Relaxed structures from a DFT study of O3 adsorbed on bare Pt(111)

They can include metastable forms and reference structures, such as a clean host or a free molecule. Learned potentials proposed many of the starting structures, and made any amorphous part.

A slab (O3Pt64), relaxed in r2SCAN+rVV10 with the first 32 atoms held:
67
Lattice="11.1024 0 0 -5.5512 9.615 0 0 0 24" pbc="T T F"
Pt 0 1.603 5
Pt 2.776 1.603 5
Pt 5.551 1.603 5
Pt 8.327 1.603 5
Pt -1.388 4.006 5
Pt 1.388 4.006 5
Pt 4.163 4.006 5
Pt 6.939 4.006 5
Pt -2.776 6.41 5
Pt 0 6.41 5
Pt 2.776 6.41 5
Pt 5.551 6.41 5
Pt -4.163 8.814 5
Pt -1.388 8.814 5
Pt 1.388 8.814 5
Pt 4.163 8.814 5
Pt 1.388 0.801 7.266
Pt 4.163 0.801 7.266
Pt 6.939 0.801 7.266
Pt 9.715 0.801 7.266
Pt 0 3.205 7.266
Pt 2.776 3.205 7.266
Pt 5.551 3.205 7.266
Pt 8.327 3.205 7.266
Pt -1.388 5.609 7.266
Pt 1.388 5.609 7.266
Pt 4.163 5.609 7.266
Pt 6.939 5.609 7.266
Pt -2.776 8.012 7.266
Pt 0 8.012 7.266
Pt 2.776 8.012 7.266
Pt 5.551 8.012 7.266
Pt 1.39 2.386 9.501
Pt 4.163 2.393 9.504
Pt 6.937 2.386 9.501
Pt 9.714 2.389 9.507
Pt -0.004 4.797 9.506
Pt 2.77 4.802 9.521
Pt 5.557 4.802 9.521
Pt 8.331 4.797 9.506
Pt -1.388 7.202 9.496
Pt 1.411 7.188 9.548
Pt 6.917 7.186 9.549
Pt -2.775 9.595 9.501
Pt -0.001 9.595 9.5
Pt 2.774 9.602 9.502
Pt 5.554 9.602 9.502
Pt 4.164 7.19 9.554
Pt -0.001 1.574 11.795
Pt 2.774 1.568 11.792
Pt 5.553 1.568 11.792
Pt 8.329 1.575 11.795
Pt -1.387 3.97 11.795
Pt 1.369 3.952 11.774
Pt 4.164 3.951 11.764
Pt 6.959 3.951 11.775
Pt -2.744 6.384 11.793
Pt -0.031 6.384 11.792
Pt -4.149 8.803 11.788
Pt -1.388 8.792 11.795
Pt 1.373 8.804 11.787
Pt 4.164 8.812 11.765
Pt 2.718 6.381 11.864
Pt 5.61 6.379 11.865
O 3.02 6.272 13.843
O 5.305 6.27 13.845
O 4.163 5.522 14.112

A slab (O3Pt64), relaxed in r2SCAN+rVV10 with the first 32 atoms held:
67
Lattice="11.1024 0 0 -5.5512 9.615 0 0 0 24" pbc="T T F"
Pt 0 1.603 5
Pt 2.776 1.603 5
Pt 5.551 1.603 5
Pt 8.327 1.603 5
Pt -1.388 4.006 5
Pt 1.388 4.006 5
Pt 4.163 4.006 5
Pt 6.939 4.006 5
Pt -2.776 6.41 5
Pt 0 6.41 5
Pt 2.776 6.41 5
Pt 5.551 6.41 5
Pt -4.163 8.814 5
Pt -1.388 8.814 5
Pt 1.388 8.814 5
Pt 4.163 8.814 5
Pt 1.388 0.801 7.266
Pt 4.163 0.801 7.266
Pt 6.939 0.801 7.266
Pt 9.715 0.801 7.266
Pt 0 3.205 7.266
Pt 2.776 3.205 7.266
Pt 5.551 3.205 7.266
Pt 8.327 3.205 7.266
Pt -1.388 5.609 7.266
Pt 1.388 5.609 7.266
Pt 4.163 5.609 7.266
Pt 6.939 5.609 7.266
Pt -2.776 8.012 7.266
Pt 0 8.012 7.266
Pt 2.776 8.012 7.266
Pt 5.551 8.012 7.266
Pt 2.751 0.011 9.469
Pt 11.082 0.01 9.496
Pt 4.162 2.387 9.492
Pt 6.946 2.398 9.506
Pt 9.706 2.402 9.5
Pt -2.768 4.809 9.502
Pt 2.777 4.792 9.514
Pt 5.567 4.804 9.498
Pt -4.17 7.225 9.485
Pt -1.375 7.197 9.511
Pt 1.412 7.189 9.538
Pt 0.011 9.596 9.525
Pt 1.366 2.45 9.551
Pt 0.012 4.832 9.592
Pt 4.141 7.188 9.552
Pt 2.744 9.59 9.572
Pt -1.486 8.88 11.738
Pt -0.014 1.591 11.8
Pt 2.774 1.581 11.784
Pt 5.572 1.596 11.782
Pt 8.346 1.605 11.812
Pt 4.272 3.94 11.753
Pt -1.388 3.994 11.793
Pt 6.985 3.986 11.802
Pt -2.824 6.412 11.781
Pt 5.626 6.403 11.793
Pt -0.122 6.52 11.818
Pt -4.19 8.823 11.799
Pt 4.196 8.813 11.796
Pt 1.421 3.92 11.915
Pt 2.954 6.354 11.861
Pt 1.394 8.801 11.864
O 2.164 5.171 13.195
O 0.28 7.039 13.698
O 1.01 8.171 13.72

A slab (O3Pt64), relaxed in rev-vdW-DF2 with the first 32 atoms held:
67
Lattice="11.1835 0 0 -5.5917 9.6852 0 0 0 24.1752" pbc="T T F"
Pt 0 1.615 5.037
Pt 2.796 1.615 5.037
Pt 5.591 1.615 5.037
Pt 8.388 1.615 5.037
Pt -1.398 4.035 5.037
Pt 1.398 4.035 5.037
Pt 4.193 4.035 5.037
Pt 6.99 4.035 5.037
Pt -2.796 6.457 5.037
Pt 0 6.457 5.037
Pt 2.796 6.457 5.037
Pt 5.592 6.457 5.037
Pt -4.193 8.878 5.037
Pt -1.398 8.878 5.037
Pt 1.398 8.878 5.037
Pt 4.193 8.878 5.037
Pt 1.398 0.807 7.319
Pt 4.193 0.807 7.319
Pt 6.99 0.807 7.319
Pt 9.786 0.807 7.319
Pt 0 3.228 7.319
Pt 2.796 3.228 7.319
Pt 5.592 3.228 7.319
Pt 8.388 3.228 7.319
Pt -1.398 5.65 7.319
Pt 1.398 5.65 7.319
Pt 4.193 5.65 7.319
Pt 6.99 5.65 7.319
Pt -2.796 8.07 7.319
Pt 0 8.07 7.319
Pt 2.796 8.07 7.319
Pt 5.592 8.07 7.319
Pt 5.592 0.001 9.565
Pt 1.4 2.419 9.57
Pt 4.196 2.414 9.568
Pt 6.988 2.414 9.568
Pt 9.783 2.419 9.57
Pt 0 4.839 9.575
Pt 2.799 4.837 9.57
Pt 5.592 4.838 9.562
Pt 8.384 4.837 9.57
Pt -4.191 7.272 9.603
Pt -1.396 7.262 9.576
Pt 1.396 7.262 9.576
Pt 4.191 7.273 9.603
Pt -2.814 9.674 9.615
Pt 2.814 9.674 9.615
Pt 5.592 9.673 9.598
Pt 0 1.622 11.835
Pt 5.592 6.411 11.843
Pt 2.817 1.634 11.866
Pt 5.592 1.613 11.875
Pt 8.367 1.634 11.866
Pt -1.395 4.029 11.874
Pt 1.395 4.029 11.874
Pt 4.193 4.025 11.872
Pt 6.991 4.025 11.872
Pt -2.778 6.425 11.863
Pt 0 6.44 11.878
Pt 2.778 6.425 11.863
Pt -4.126 8.876 11.937
Pt -1.362 8.871 11.876
Pt 1.362 8.871 11.875
Pt 4.127 8.876 11.937
O -4.437 8.815 13.936
O 4.436 8.815 13.936
O 5.592 9.532 14.284

A slab (O3Pt64), relaxed in vdW-DF2 with the first 32 atoms held:
67
Lattice="11.6431 0 0 -5.8215 10.0832 0 0 0 25.1688" pbc="T T F"
Pt 0 1.681 5.244
Pt 2.911 1.681 5.244
Pt 5.821 1.681 5.244
Pt 8.732 1.681 5.244
Pt -1.456 4.201 5.244
Pt 1.456 4.201 5.244
Pt 4.366 4.201 5.244
Pt 7.277 4.201 5.244
Pt -2.911 6.722 5.244
Pt 0 6.722 5.244
Pt 2.911 6.722 5.244
Pt 5.821 6.722 5.244
Pt -4.366 9.243 5.244
Pt -1.456 9.243 5.244
Pt 1.456 9.243 5.244
Pt 4.366 9.243 5.244
Pt 1.456 0.84 7.62
Pt 4.366 0.84 7.62
Pt 7.277 0.84 7.62
Pt 10.188 0.84 7.62
Pt 0 3.361 7.62
Pt 2.911 3.361 7.62
Pt 5.821 3.361 7.62
Pt 8.732 3.361 7.62
Pt -1.456 5.882 7.62
Pt 1.456 5.882 7.62
Pt 4.366 5.882 7.62
Pt 7.277 5.882 7.62
Pt -2.911 8.402 7.62
Pt 0 8.402 7.62
Pt 2.911 8.402 7.62
Pt 5.821 8.402 7.62
Pt 5.822 5.032 9.95
Pt 0 10.079 9.949
Pt 1.457 2.508 9.959
Pt 4.367 2.499 9.956
Pt 7.276 2.499 9.955
Pt 10.186 2.508 9.959
Pt 0 5.032 9.963
Pt 2.916 5.028 9.957
Pt 8.728 5.028 9.957
Pt -4.366 7.567 10.001
Pt -1.454 7.558 9.967
Pt 1.454 7.559 9.967
Pt 4.366 7.567 10.001
Pt -2.949 10.055 10.035
Pt 2.949 10.055 10.034
Pt 5.822 10.055 10.012
Pt 0 1.69 12.318
Pt 5.822 6.628 12.318
Pt -2.887 6.664 12.349
Pt 2.887 6.664 12.349
Pt 2.943 1.71 12.367
Pt 5.822 1.674 12.378
Pt 8.7 1.71 12.367
Pt -1.449 4.188 12.372
Pt 1.449 4.188 12.373
Pt 4.361 4.168 12.371
Pt 7.283 4.168 12.371
Pt 0 6.686 12.376
Pt -1.389 9.226 12.38
Pt 1.389 9.226 12.38
Pt -4.226 9.252 12.458
Pt 4.227 9.252 12.458
O -4.632 9.039 14.469
O 4.631 9.039 14.469
O 5.822 9.775 14.847

A slab (O3Pt64), relaxed in rev-vdW-DF2 with the first 32 atoms held:
67
Lattice="11.1835 0 0 -5.5917 9.6852 0 0 0 24.1752" pbc="T T F"
Pt 0 1.615 5.037
Pt 2.796 1.615 5.037
Pt 5.591 1.615 5.037
Pt 8.388 1.615 5.037
Pt -1.398 4.035 5.037
Pt 1.398 4.035 5.037
Pt 4.193 4.035 5.037
Pt 6.99 4.035 5.037
Pt -2.796 6.457 5.037
Pt 0 6.457 5.037
Pt 2.796 6.457 5.037
Pt 5.592 6.457 5.037
Pt -4.193 8.878 5.037
Pt -1.398 8.878 5.037
Pt 1.398 8.878 5.037
Pt 4.193 8.878 5.037
Pt 1.398 0.807 7.319
Pt 4.193 0.807 7.319
Pt 6.99 0.807 7.319
Pt 9.786 0.807 7.319
Pt 0 3.228 7.319
Pt 2.796 3.228 7.319
Pt 5.592 3.228 7.319
Pt 8.388 3.228 7.319
Pt -1.398 5.65 7.319
Pt 1.398 5.65 7.319
Pt 4.193 5.65 7.319
Pt 6.99 5.65 7.319
Pt -2.796 8.07 7.319
Pt 0 8.07 7.319
Pt 2.796 8.07 7.319
Pt 5.592 8.07 7.319
Pt 2.788 0.045 9.604
Pt 5.602 0.014 9.562
Pt 8.397 0 9.562
Pt 1.395 2.43 9.58
Pt 4.19 2.436 9.591
Pt 6.997 2.428 9.567
Pt -1.398 2.467 9.62
Pt 0.016 4.843 9.636
Pt 5.569 4.839 9.603
Pt -2.783 4.855 9.585
Pt 2.802 4.851 9.579
Pt -4.153 7.251 9.623
Pt -1.395 7.276 9.559
Pt 1.367 7.254 9.625
Pt 4.201 7.27 9.565
Pt 5.588 9.682 9.555
Pt 7.018 4.057 11.838
Pt -1.375 8.932 11.836
Pt 2.794 1.546 11.936
Pt -0.015 1.55 11.858
Pt 5.622 1.631 11.86
Pt 8.37 1.572 11.883
Pt -1.416 3.889 11.924
Pt 1.337 4.107 11.865
Pt 4.298 4.11 11.944
Pt 2.83 6.52 11.864
Pt 5.595 6.502 11.886
Pt -2.829 6.558 11.901
Pt 0.043 6.582 11.913
Pt -4.232 8.906 11.886
Pt 1.43 8.936 11.889
Pt 4.192 8.883 11.894
O 2.791 3.268 13.033
O -1.42 6.146 13.468
O -1.418 4.779 13.734

A slab (O3Pt64), relaxed in vdW-DF2 with the first 32 atoms held:
67
Lattice="11.6431 0 0 -5.8215 10.0832 0 0 0 25.1688" pbc="T T F"
Pt 0 1.681 5.244
Pt 2.911 1.681 5.244
Pt 5.821 1.681 5.244
Pt 8.732 1.681 5.244
Pt -1.456 4.201 5.244
Pt 1.456 4.201 5.244
Pt 4.366 4.201 5.244
Pt 7.277 4.201 5.244
Pt -2.911 6.722 5.244
Pt 0 6.722 5.244
Pt 2.911 6.722 5.244
Pt 5.821 6.722 5.244
Pt -4.366 9.243 5.244
Pt -1.456 9.243 5.244
Pt 1.456 9.243 5.244
Pt 4.366 9.243 5.244
Pt 1.456 0.84 7.62
Pt 4.366 0.84 7.62
Pt 7.277 0.84 7.62
Pt 10.188 0.84 7.62
Pt 0 3.361 7.62
Pt 2.911 3.361 7.62
Pt 5.821 3.361 7.62
Pt 8.732 3.361 7.62
Pt -1.456 5.882 7.62
Pt 1.456 5.882 7.62
Pt 4.366 5.882 7.62
Pt 7.277 5.882 7.62
Pt -2.911 8.402 7.62
Pt 0 8.402 7.62
Pt 2.911 8.402 7.62
Pt 5.821 8.402 7.62
Pt 5.836 0.02 9.944
Pt 8.75 0.002 9.943
Pt 11.642 -0.001 9.933
Pt 4.38 7.566 9.947
Pt 2.902 0.048 9.992
Pt 1.456 2.541 9.979
Pt 4.358 2.545 9.996
Pt 7.291 2.536 9.952
Pt -1.447 2.592 10.036
Pt 2.922 5.046 9.975
Pt 5.808 5.042 9.992
Pt -2.877 5.064 9.994
Pt -4.309 7.544 10.029
Pt 1.422 7.545 10.027
Pt -1.446 7.572 9.954
Pt 0.009 5.055 10.054
Pt -0.002 1.571 12.35
Pt 5.861 1.708 12.348
Pt 7.338 4.247 12.313
Pt 1.377 4.322 12.345
Pt -1.416 9.308 12.309
Pt 8.709 1.609 12.378
Pt 2.98 6.794 12.351
Pt 5.824 6.782 12.392
Pt -2.986 6.885 12.411
Pt 0.108 6.904 12.427
Pt 4.365 9.239 12.4
Pt -4.424 9.286 12.39
Pt 1.507 9.324 12.383
Pt 2.913 1.564 12.467
Pt -1.458 3.943 12.465
Pt 4.558 4.3 12.499
O 2.917 3.416 13.426
O -1.469 6.405 13.907
O -1.473 5 14.227
